Relaxed structures from a DFT study of these cases:
- an O vacancy with added N near the interface of amorphous Al2O3 on amorphous InGaZn4O7
- an O vacancy near the interface of amorphous Al2O3 on amorphous InGaZn4O7

They can include metastable forms and reference structures, such as a clean host or a free molecule. Learned potentials proposed many of the starting structures, and made any amorphous part.

A periodic cell (Al52Ga11In11NO154Zn44, net moment 1 μB), relaxed in r2SCAN:
273
Lattice="11 0 0 0 11 0 0 0 25.5228" pbc="T T T"
Zn 3.561 4.393 0.048
Al 3.616 1.346 0.052
Zn 0.551 1.327 0.21
O 5.516 3.895 0.175
O 8.552 7.742 0.168
Al 10.676 4.573 0.354
Zn 2.235 6.967 0.385
Zn 10.507 7.895 0.444
Zn 5.081 8.625 0.383
Ga 6.639 0.492 0.52
O 6.998 9.722 0.581
In 7.552 5.805 0.666
O 3.201 8.837 0.791
Zn 8.613 2.295 1.431
O 2.986 5.596 1.442
O 6.003 7.189 1.432
O 3.949 1.863 1.71
O 10.42 1.548 1.837
O 6.869 1.359 2.126
O 7.755 3.975 2.067
O 10.847 4.465 2.144
O 0.87 7.594 2.089
In 7.744 8.444 2.121
In 5.694 3.189 2.282
Zn 4.455 6.51 2.391
Zn 1.351 5.69 2.588
O 8.689 6.591 2.562
Zn 2.359 8.893 2.635
Zn 10.726 10.885 2.803
O 9.54 9.355 2.951
O 1.674 10.674 3.034
Ga 3.049 0.946 3.065
Zn 0.331 2.767 3.17
O 4.857 4.868 3.332
Zn 10.48 7.673 3.526
In 8.94 4.81 3.641
O 3.794 7.905 3.623
O 6.953 9.581 3.651
O 2.158 2.427 3.811
O 4.404 10.977 3.83
Zn 6.311 0.62 3.861
O 5.493 2.508 4.388
Zn 5.268 8.947 4.444
O 1.948 5.459 4.45
Ga 8.648 10.011 4.601
O 10.196 3.356 4.709
In 3.42 3.836 4.687
O 10.283 0.159 4.79
Zn 5.731 5.74 4.84
O 0.921 8.366 4.841
O 9.954 6.294 5.035
Zn 2.604 7.298 5.075
Zn 1.01 10.311 5.241
O 7.561 5.008 5.276
O 7.676 0.436 5.358
O 6.347 7.377 5.561
Zn 4.308 0.512 5.711
In 0.375 4.814 5.751
O 8.918 8.63 5.795
Zn 9.439 1.576 5.909
Ga 8.121 6.854 5.907
O 4.649 4.652 6.112
O 2.452 0.236 6.176
In 6.456 3.234 6.184
O 5.091 9.755 6.208
In 10.751 7.933 6.594
O 1.846 3.584 6.651
O 3.264 7.738 6.827
Zn 6.665 10.79 6.92
O 5.417 1.454 7.04
Zn 1.543 1.652 7.016
O 8.214 2.473 7.144
Zn 5.354 8.146 7.243
O 0.581 6.157 7.428
O 0.759 9.52 7.418
Zn 2.818 9.601 7.419
O 10.722 1.496 7.576
O 8.739 6.871 7.724
Zn 4.685 5.099 8.004
O 6.26 4.031 8.22
Zn 2.372 6.776 8.211
O 6.786 9.61 8.44
Zn 9.722 2.873 8.539
Ga 1.997 3.839 8.518
O 5.598 6.753 8.532
Zn 4.259 1.187 8.575
Zn 0.049 10.852 8.614
Zn 7.016 2.339 8.783
Zn 7.307 5.623 8.844
O 2.572 2.11 8.851
Zn 10.249 5.719 8.931
O 3.864 10.304 8.917
O 3.115 5.137 9.134
In 8.378 8.486 9.152
O 8.801 4.473 9.345
O 0.408 3.998 9.407
O 9.521 10.148 9.679
O 2.312 7.782 9.795
O 5.715 1.386 9.929
O 8.582 2.049 10.079
Zn 5.713 10.217 10.068
O 10.391 7.178 10.209
O 1.169 10.977 10.229
O 7.525 7.072 10.422
Zn 5.522 7.265 10.392
In 2.853 9.616 10.682
Ga 8.56 0.371 10.808
In 2.148 1.701 10.944
Ga 1.047 7.289 10.998
Ga 8.434 3.691 11.105
O 4.765 8.837 11.234
Zn 3.455 5.096 11.328
Ga 5.411 2.482 11.367
O 3.7 3.17 11.399
O 6.615 3.901 11.364
Zn 0.413 4.405 11.363
Zn 10.789 9.981 11.369
O 7.175 10.378 11.364
Zn 8.963 6.952 11.741
O 3.478 0.321 11.812
O 9.615 4.954 11.838
O 1.666 5.813 12.005
O 4.953 6.147 11.951
O 1.185 8.816 12.019
O 9.788 0.411 12.171
O 0.747 2.671 12.163
O 9.399 8.652 12.64
Zn 6.47 5.301 12.791
O 8.495 2.662 12.903
Zn 4.745 7.856 12.977
Zn 7.744 9.585 13.025
O 5.608 1.67 13.138
Ga 10.205 1.958 13.091
Al 4.101 0.553 13.413
O 8.014 6.24 13.613
Zn 0.017 8.613 13.674
Zn 9.689 5.303 13.79
O 3.007 7.587 13.858
Al 2 6.132 13.997
Ga 7.137 2.42 14.117
Zn 4.344 3.259 14.062
O 6.347 8.342 14.094
Zn 1.565 2.72 14.167
N 2.876 4.49 14.171
O 0.234 6.714 14.245
O 3.15 1.659 14.3
O 4.234 10.014 14.333
O 0.176 1.295 14.447
O 10.652 3.814 14.395
O 6.246 4.07 14.352
O 7.21 10.665 14.598
O 1.238 9.664 14.809
Al 2.857 8.963 14.933
Al 7.565 7.32 14.97
Al 5.791 9.778 15.249
Al 0.36 0.016 15.555
O 7.814 1.897 15.778
O 9.024 7.833 15.856
Al 8.126 0.185 15.983
Al 5.911 4.765 16.05
O 4.333 5.672 15.965
O 1.845 6.036 16.022
O 9.712 10.427 15.953
Al 10.788 3.806 16.127
Al 0.21 6.733 16.068
O 4.63 3.232 16.172
Al 2.981 4.39 16.153
O 6.779 6.383 16.211
O 1.509 3.241 16.271
O 5.333 0.162 16.56
O 10.127 5.444 16.613
O 3.178 8.44 16.577
O 6.361 8.903 16.691
O 7.413 4.173 16.988
Al 9.723 8.973 16.972
O 0.908 0.523 17.068
Al 4.856 1.777 17.127
O 0.334 8.222 17.063
O 9.861 2.896 17.245
Al 3.456 6.488 17.364
Al 1.622 1.982 17.545
Al 7.973 2.549 17.527
Al 8.571 5.373 17.56
O 7.736 0 17.729
Al 6.401 7.447 17.772
Al 1.927 8.674 17.828
O 3.293 1.53 17.949
O 3.07 4.715 17.929
Al 6.079 10.236 17.979
O 6.186 2.333 18.218
O 4.998 6.538 18.392
O 7.768 6.601 18.561
O 2.408 7.205 18.618
O 9.483 9.432 18.675
O 1.097 2.931 18.934
O 2.222 10.042 18.855
O 8.799 1.898 19.085
Al 10.204 3.077 19.111
O 9.171 4.579 19.114
O 5.958 8.806 19.069
Al 8.94 0.138 19.241
O 5.095 0.133 19.333
Al 3.335 0.346 19.269
Al 2.511 4.183 19.491
Al 5.745 3.095 19.728
Al 5.176 5.933 20.048
O 3.944 3.096 20.108
O 6.445 4.695 20.051
O 1.126 5.292 20.067
Al 10 8.505 20.071
Al 8.166 5.628 20.159
O 0.725 8.409 20.158
O 10.678 0.252 20.273
Al 2.015 6.961 20.33
Al 1.183 10.142 20.436
O 9.322 6.998 20.468
O 3.561 5.574 20.626
Al 5.032 8.64 20.571
O 7.757 10.803 20.562
O 2.45 0.422 20.807
Al 6.108 0.34 20.872
O 10.526 3.029 20.95
O 3.302 8.335 20.981
O 5.912 2.066 21.157
O 5.845 7.148 21.176
Al 0.563 4.364 21.428
Al 10.741 1.429 21.678
O 9.523 9.187 21.654
O 5.297 9.978 21.667
Al 4.26 2.623 21.853
O 2.18 3.76 22.046
O 8.364 5.545 22.031
O 1.826 6.634 22.142
Al 9.024 7.294 22.196
Al 8.404 10.48 22.236
O 0.952 10.063 22.375
O 9.231 1.125 22.533
Al 3.28 5.33 22.507
Al 2.349 0.316 22.599
O 3.964 1.143 22.782
O 4.709 4.079 22.816
Al 2.967 8.065 22.755
O 1.064 1.614 22.945
O 6.834 0.315 23.003
O 10.78 4.809 22.971
O 7.623 7.941 22.998
Al 5.968 7.211 23.077
O 4.206 6.822 23.157
Al 8.948 4.576 23.347
O 10.431 7.486 23.284
O 7.546 3.373 23.402
Al 10.613 9.304 23.385
Al 5.067 10.558 23.396
O 3.256 9.839 23.497
Al 7.895 1.654 23.561
Al 0.816 6.35 23.667
Al 1.643 3.26 23.78
O 8.96 9.941 23.905
Al 6.033 4.214 24.003
O 2.274 5.086 24.093
O 5.748 8.858 24.099
O 6.532 5.877 24.206
O 1.936 7.857 24.235
Al 7.691 8.881 24.557
O 3.024 2.735 24.763
Al 2.117 9.563 25.02
O 5.044 0.407 25.094
O 0.394 3.155 25.115
O 9.067 4.725 25.131
O 0.292 9.53 25.099
O 8.012 1.469 25.287
O 0.336 6.139 25.435
O 2.171 0.318 25.503

A periodic cell (Al52Ga11In11NO154Zn44, charge +1), relaxed in r2SCAN:
273
Lattice="11 0 0 0 11 0 0 0 25.5228" pbc="T T T"
Al 3.608 1.349 0.037
Zn 3.551 4.398 0.042
Zn 0.545 1.333 0.216
O 5.514 3.914 0.169
O 8.529 7.728 0.163
Al 10.664 4.573 0.358
Zn 2.212 6.97 0.394
Zn 10.485 7.883 0.442
Zn 5.067 8.624 0.382
Ga 6.63 0.485 0.516
O 6.978 9.712 0.587
In 7.527 5.796 0.655
O 3.185 8.834 0.793
Zn 8.607 2.297 1.422
O 2.974 5.593 1.441
O 5.996 7.182 1.432
O 3.938 1.87 1.697
O 10.412 1.55 1.844
O 6.862 1.361 2.119
O 7.749 3.978 2.067
O 0.862 7.585 2.088
In 7.733 8.437 2.125
O 10.836 4.464 2.151
In 5.688 3.187 2.272
Zn 4.444 6.508 2.384
Zn 1.346 5.684 2.596
O 8.708 6.602 2.578
Zn 2.343 8.883 2.641
Zn 10.708 10.887 2.812
Ga 3.04 0.944 3.046
O 9.526 9.355 2.969
O 1.663 10.673 3.039
Zn 0.333 2.768 3.174
O 4.868 4.869 3.326
Zn 10.47 7.664 3.518
In 8.951 4.808 3.635
O 3.781 7.892 3.628
O 6.942 9.559 3.67
Zn 6.317 0.597 3.834
O 2.16 2.423 3.817
O 4.403 10.967 3.797
O 5.462 2.493 4.392
Zn 5.233 8.961 4.437
O 1.947 5.443 4.459
Ga 8.647 9.993 4.621
O 10.206 3.356 4.721
In 3.437 3.836 4.67
O 10.286 0.145 4.812
Zn 5.742 5.755 4.827
O 0.931 8.358 4.831
O 9.96 6.295 5.061
Zn 2.609 7.276 5.091
Zn 1.036 10.306 5.22
O 7.662 0.428 5.348
O 7.564 5.002 5.264
O 6.362 7.379 5.579
Zn 4.313 0.578 5.654
In 0.381 4.812 5.772
O 8.922 8.633 5.844
Zn 9.443 1.574 5.901
Ga 8.137 6.839 5.917
O 4.663 4.657 6.1
O 2.465 0.267 6.159
In 6.462 3.24 6.171
O 4.991 9.758 6.209
In 10.777 7.929 6.591
O 1.851 3.589 6.69
O 3.281 7.683 6.85
Zn 6.616 10.792 6.877
O 5.409 1.463 7.032
Zn 1.543 1.668 6.99
O 8.22 2.466 7.135
Zn 5.367 8.131 7.232
Zn 2.924 9.607 7.34
O 0.847 9.474 7.42
O 0.598 6.154 7.462
O 10.738 1.494 7.587
O 8.745 6.833 7.739
Zn 4.72 5.14 7.973
O 6.282 4.037 8.214
Zn 2.362 6.807 8.27
O 6.718 9.606 8.386
Zn 9.734 2.859 8.536
Ga 2.014 3.838 8.547
Zn 4.253 1.173 8.555
O 5.64 6.765 8.555
Zn 0.098 10.821 8.562
Zn 7.024 2.337 8.764
O 2.604 2.121 8.919
Zn 7.346 5.588 8.861
O 3.855 10.295 8.936
Zn 10.312 5.705 8.995
O 3.173 5.11 9.146
In 8.283 8.463 9.07
O 8.859 4.444 9.365
O 0.47 3.993 9.5
O 9.52 10.069 9.559
O 5.711 1.394 9.908
O 2.464 7.623 9.959
Zn 5.67 10.211 10.044
O 8.597 2.009 10.069
O 1.156 10.922 10.212
O 10.528 7.092 10.326
O 7.574 7.045 10.42
Zn 5.563 7.287 10.414
Ga 8.56 0.29 10.685
In 2.847 9.588 10.694
In 2.119 1.664 10.942
Ga 8.488 3.651 11.117
Zn 3.517 5.184 11.185
Ga 1.161 7.182 11.155
Zn 10.745 9.787 11.22
O 4.773 8.846 11.258
O 7.189 10.301 11.264
Ga 5.469 2.472 11.353
O 6.673 3.886 11.353
Zn 0.458 4.373 11.463
O 3.777 3.242 11.599
Zn 9.018 6.926 11.733
O 3.436 0.33 11.835
O 9.643 4.907 11.887
O 5.008 6.145 11.968
O 1.206 8.803 12.022
O 9.767 0.242 12.071
O 0.695 2.567 12.171
O 1.768 5.705 12.185
O 9.382 8.63 12.63
Zn 6.543 5.29 12.776
O 8.543 2.618 12.936
Ga 10.163 1.74 12.969
Zn 4.727 7.847 12.984
Zn 7.729 9.593 12.981
O 5.648 1.609 13.081
Al 4.093 0.646 13.416
Zn 0.012 8.696 13.646
Zn 4.244 3.478 13.66
O 8.05 6.205 13.659
Zn 9.765 5.311 13.816
O 3.004 7.673 13.888
Ga 7.125 2.333 14.105
O 6.355 8.376 14.06
O 3.173 1.891 14.194
Zn 1.431 2.627 14.201
Al 2.018 6.21 14.187
O 0.224 6.832 14.247
O 6.223 3.992 14.291
O 4.212 10.125 14.362
O 10.964 1.344 14.521
O 0.057 4.106 14.48
N 3.294 4.86 14.605
O 7.192 10.72 14.56
O 1.218 9.782 14.761
Al 2.832 9.068 14.931
Al 7.531 7.314 14.968
Al 5.787 9.802 15.217
Al 0.257 0.021 15.579
O 4.208 5.577 15.677
O 7.811 1.9 15.809
O 8.999 7.765 15.92
O 9.628 10.398 15.944
Al 8.058 0.184 16.009
Al 5.976 4.678 15.97
O 1.768 6.252 16.084
O 6.562 6.387 16.093
Al 0.1 6.889 16.056
Al 10.962 3.954 16.21
O 1.605 3.135 16.307
O 4.775 3.223 16.334
Al 3.165 4.033 16.297
O 5.377 0.159 16.575
O 3.148 8.523 16.569
O 6.393 8.895 16.642
O 10.19 5.525 16.706
O 7.495 4.226 16.911
Al 9.63 8.991 17.015
O 0.851 0.483 17.089
O 0.285 8.358 17.061
Al 4.959 1.734 17.249
O 9.94 3.015 17.234
Al 3.234 6.474 17.277
Al 8.051 2.613 17.5
Al 1.607 1.898 17.607
Al 8.643 5.373 17.606
Al 6.305 7.396 17.678
Al 1.892 8.736 17.818
O 7.723 10.941 17.755
O 3.014 4.717 17.904
O 3.314 1.502 17.95
Al 6.077 10.186 17.978
O 4.895 6.446 18.222
O 6.3 2.354 18.279
O 7.699 6.587 18.488
O 2.343 7.243 18.604
O 9.455 9.439 18.713
O 2.213 10.065 18.884
O 8.88 1.881 19.004
O 1.121 2.915 18.957
O 5.814 8.742 19
Al 10.232 3.096 19.121
Al 8.938 0.137 19.246
O 9.133 4.573 19.158
O 5.123 0.153 19.323
Al 3.353 0.338 19.305
Al 2.509 4.193 19.517
Al 5.776 3.114 19.76
Al 5.122 5.956 19.944
O 6.412 4.737 20.033
O 3.96 3.102 20.088
O 1.091 5.289 20.051
Al 9.981 8.521 20.095
Al 8.1 5.651 20.162
O 0.7 8.414 20.185
O 10.68 0.251 20.293
Al 1.971 6.977 20.319
O 9.23 7.037 20.443
Al 1.179 10.145 20.466
O 3.526 5.579 20.574
Al 4.982 8.644 20.563
O 7.759 10.817 20.568
O 2.456 0.429 20.831
Al 6.115 0.354 20.895
O 10.52 3.029 20.952
O 3.26 8.347 20.977
O 5.804 7.143 21.117
O 5.91 2.081 21.179
Al 0.551 4.37 21.43
O 5.278 9.981 21.649
Al 10.733 1.431 21.69
O 9.521 9.195 21.678
Al 4.242 2.629 21.853
O 2.182 3.763 22.019
O 8.359 5.548 22.028
O 1.807 6.624 22.13
Al 9.001 7.294 22.194
Al 8.398 10.481 22.249
O 0.945 10.068 22.398
O 9.221 1.128 22.543
Al 3.268 5.337 22.489
Al 2.34 0.324 22.622
Al 2.942 8.069 22.75
O 3.96 1.148 22.79
O 4.695 4.092 22.8
O 1.058 1.628 22.948
O 6.819 0.316 22.987
O 10.773 4.799 22.975
Al 5.948 7.211 23.047
O 7.594 7.954 22.971
O 4.19 6.829 23.124
Al 8.938 4.576 23.346
O 10.413 7.477 23.278
O 7.531 3.378 23.396
Al 10.595 9.3 23.395
Al 5.052 10.551 23.394
O 3.249 9.837 23.498
Al 7.877 1.66 23.558
Al 0.805 6.347 23.666
Al 1.633 3.27 23.778
O 8.938 9.935 23.919
Al 6.018 4.223 23.989
O 2.265 5.085 24.077
O 5.731 8.856 24.094
O 6.516 5.886 24.183
O 1.923 7.851 24.23
Al 7.666 8.87 24.554
O 3.022 2.742 24.752
Al 2.102 9.559 25.02
O 5.036 0.403 25.091
O 0.393 3.16 25.124
O 9.055 4.721 25.131
O 0.278 9.517 25.108
O 7.996 1.469 25.282
O 0.325 6.136 25.433
O 2.16 0.321 25.485

A periodic cell (Al52Ga11In11NO154Zn44, charge +2, net moment 1 μB), relaxed in r2SCAN:
273
Lattice="11 0 0 0 11 0 0 0 25.5228" pbc="T T T"
O 2.19 0.314 0.045
Al 3.629 1.348 0.065
Zn 3.58 4.384 0.053
Zn 0.558 1.326 0.177
O 5.523 3.89 0.179
O 8.57 7.764 0.196
Zn 2.314 6.923 0.308
Al 10.688 4.585 0.357
Zn 10.54 7.904 0.419
Zn 5.1 8.644 0.387
Ga 6.665 0.511 0.495
O 7.011 9.737 0.601
In 7.564 5.836 0.655
O 3.217 8.82 0.791
Zn 8.63 2.32 1.408
O 2.999 5.597 1.454
O 6.024 7.216 1.477
O 3.973 1.855 1.73
O 10.431 1.554 1.833
O 6.901 1.364 2.109
O 7.759 4.006 2.052
O 0.855 7.616 2.101
In 7.756 8.479 2.133
O 10.839 4.481 2.159
In 5.713 3.187 2.265
Zn 4.472 6.495 2.392
Zn 1.345 5.727 2.559
O 8.705 6.641 2.619
Zn 2.362 8.871 2.6
Zn 10.729 10.893 2.769
O 9.544 9.379 2.998
Ga 3.052 0.94 3.057
O 1.678 10.655 3.075
Zn 0.317 2.777 3.162
O 4.835 4.834 3.348
Zn 10.459 7.647 3.504
In 8.928 4.816 3.63
O 3.804 7.898 3.63
O 6.974 9.645 3.705
Zn 6.332 0.609 3.824
O 2.145 2.411 3.811
O 4.407 10.971 3.853
O 5.609 2.439 4.354
Zn 5.276 8.928 4.426
O 1.911 5.494 4.456
Ga 8.693 10.007 4.636
O 10.162 3.341 4.718
In 3.336 3.873 4.673
O 10.306 0.173 4.808
Zn 5.713 5.727 4.838
O 0.912 8.362 4.851
O 9.913 6.311 5.066
Zn 2.602 7.325 5.076
Zn 1.074 10.309 5.151
O 7.542 4.998 5.269
O 7.741 0.468 5.421
O 6.32 7.365 5.583
Zn 4.316 0.506 5.718
In 0.333 4.824 5.747
Zn 9.446 1.56 5.914
Ga 8.105 6.838 5.918
O 8.878 8.651 5.872
In 6.46 3.214 6.124
O 4.657 4.568 6.081
O 2.466 0.211 6.186
O 5.139 9.754 6.189
O 1.791 3.551 6.597
In 10.738 7.95 6.584
O 3.303 7.789 6.834
Zn 6.676 10.774 6.932
Zn 1.516 1.631 6.968
O 5.438 1.432 7.054
O 8.218 2.463 7.15
Zn 5.343 8.165 7.273
O 0.544 6.173 7.416
O 0.75 9.51 7.441
O 10.681 1.489 7.547
Zn 2.748 9.606 7.472
O 8.67 6.822 7.746
Zn 4.681 5.043 7.965
O 6.298 4.029 8.165
Zn 2.354 6.771 8.173
O 6.678 9.501 8.41
Ga 1.979 3.813 8.472
O 5.581 6.711 8.518
Zn 4.243 1.187 8.582
Zn 9.765 2.871 8.589
Zn 0.013 10.842 8.595
O 2.533 2.07 8.808
Zn 6.995 2.335 8.78
O 3.081 5.137 8.933
Zn 7.297 5.6 8.864
Zn 10.232 5.721 8.916
O 3.853 10.292 8.941
In 8.319 8.427 9.164
O 8.787 4.445 9.343
O 0.382 3.97 9.371
O 9.444 10.124 9.593
O 2.263 7.776 9.763
O 5.71 1.386 9.925
O 8.557 2.025 10.059
Zn 5.631 10.148 10.066
O 10.359 7.162 10.214
O 1.112 10.954 10.217
O 7.465 7.004 10.427
Zn 5.407 7.13 10.409
Ga 8.491 0.328 10.738
In 2.799 9.577 10.704
In 2.131 1.673 10.915
Ga 1.039 7.238 10.992
Ga 8.411 3.66 11.125
O 4.72 8.758 11.219
O 3.667 3.141 11.341
Zn 0.389 4.38 11.344
Zn 10.715 9.897 11.295
O 7.131 10.287 11.287
Ga 5.381 2.477 11.375
O 6.597 3.889 11.368
Zn 8.934 6.923 11.742
O 3.468 0.285 11.784
O 9.586 4.931 11.828
O 4.964 6.123 12.048
O 1.145 8.796 11.987
O 9.7 0.323 12.113
O 0.684 2.618 12.097
Zn 3.449 4.923 12.073
O 1.582 5.789 12.057
O 9.367 8.658 12.583
Zn 6.515 5.283 12.829
O 8.507 2.644 12.905
Ga 10.179 1.847 12.996
Zn 4.743 7.853 13.025
Zn 7.719 9.593 13.014
O 5.59 1.656 13.141
Al 4.069 0.538 13.394
O 8.039 6.251 13.625
Zn 10.987 8.668 13.654
Zn 9.705 5.297 13.783
O 2.966 7.583 13.852
Al 1.9 6.159 14.047
Ga 7.146 2.395 14.13
N 2.949 4.542 14.071
O 6.366 8.364 14.094
O 3.088 1.664 14.232
Zn 1.495 2.717 14.155
Zn 4.365 3.171 14.202
O 0.162 6.798 14.224
O 4.228 10.013 14.334
O 0.102 1.298 14.417
O 10.805 3.924 14.403
O 6.257 4.051 14.373
O 7.213 10.698 14.58
O 1.235 9.694 14.782
Al 2.841 8.96 14.935
Al 7.584 7.34 14.986
Al 5.796 9.805 15.256
Al 0.349 0.034 15.542
O 7.832 1.908 15.788
O 1.736 5.975 15.934
O 9.064 7.841 15.858
Al 8.128 0.195 15.991
O 4.327 5.702 15.968
Al 0.122 6.791 16.041
O 9.711 10.435 15.951
Al 10.856 3.886 16.146
Al 5.926 4.792 16.068
O 1.571 3.25 16.241
O 4.629 3.249 16.202
Al 2.971 4.455 16.152
O 6.775 6.411 16.21
O 5.351 0.182 16.556
O 10.108 5.478 16.623
O 3.17 8.413 16.57
O 6.39 8.922 16.687
O 0.925 0.557 17.035
O 7.422 4.196 16.995
Al 9.73 8.998 16.991
O 0.345 8.248 17.061
Al 4.884 1.79 17.166
O 9.902 2.948 17.227
Al 3.533 6.524 17.418
Al 1.655 2.001 17.531
Al 8.008 2.576 17.525
Al 8.591 5.372 17.59
O 7.75 0.003 17.734
Al 6.438 7.47 17.788
Al 1.929 8.676 17.838
O 3.067 4.77 17.92
O 3.313 1.54 17.954
Al 6.098 10.252 17.987
O 6.218 2.355 18.232
O 5.05 6.537 18.413
O 7.8 6.62 18.568
O 2.438 7.221 18.629
O 9.493 9.443 18.689
O 2.227 10.061 18.84
O 1.126 2.961 18.909
O 8.844 1.907 19.057
Al 10.239 3.092 19.104
O 9.186 4.581 19.132
O 5.965 8.818 19.069
Al 8.959 0.15 19.249
O 5.111 0.152 19.328
Al 3.347 0.353 19.271
Al 2.53 4.207 19.484
Al 5.772 3.117 19.743
O 3.965 3.129 20.101
O 6.475 4.714 20.073
O 1.149 5.303 20.073
Al 5.206 5.947 20.082
Al 10.014 8.513 20.082
Al 8.191 5.637 20.179
O 0.742 8.419 20.15
O 10.692 0.26 20.276
Al 2.032 6.974 20.34
Al 1.195 10.153 20.434
O 9.345 7.003 20.485
O 3.581 5.598 20.637
Al 5.045 8.66 20.58
O 7.77 10.825 20.565
O 2.462 0.434 20.805
Al 6.12 0.362 20.874
O 10.564 3.034 20.943
O 3.312 8.356 20.985
O 5.918 2.084 21.167
O 5.862 7.174 21.195
Al 0.589 4.372 21.432
Al 10.759 1.437 21.68
O 9.533 9.197 21.665
O 5.306 10.001 21.669
Al 4.259 2.648 21.854
O 8.377 5.561 22.05
O 2.206 3.768 22.062
O 1.838 6.646 22.149
Al 9.035 7.307 22.21
Al 8.416 10.497 22.239
O 0.969 10.07 22.373
O 9.246 1.142 22.53
Al 3.298 5.351 22.518
Al 2.364 0.327 22.595
O 3.971 1.163 22.786
O 4.722 4.099 22.824
Al 2.973 8.09 22.755
O 6.847 0.333 23.008
O 1.076 1.618 22.962
O 10.803 4.817 22.976
O 7.638 7.944 23.024
Al 5.977 7.234 23.094
O 4.213 6.85 23.171
O 10.438 7.502 23.305
O 7.561 3.394 23.41
Al 8.971 4.586 23.352
Al 10.625 9.324 23.385
Al 5.078 10.583 23.396
Al 7.909 1.676 23.55
O 3.267 9.861 23.511
Al 0.819 6.361 23.663
Al 1.653 3.269 23.789
O 8.972 9.959 23.912
Al 6.046 4.227 24.007
O 2.298 5.104 24.11
O 5.766 8.882 24.111
O 6.523 5.896 24.235
O 1.935 7.881 24.232
Al 7.71 8.898 24.566
O 3.021 2.733 24.785
Al 2.129 9.574 25.029
O 5.059 0.421 25.099
O 0.399 3.165 25.124
O 9.082 4.75 25.137
O 0.304 9.56 25.105
O 8.041 1.486 25.275
O 0.364 6.146 25.445
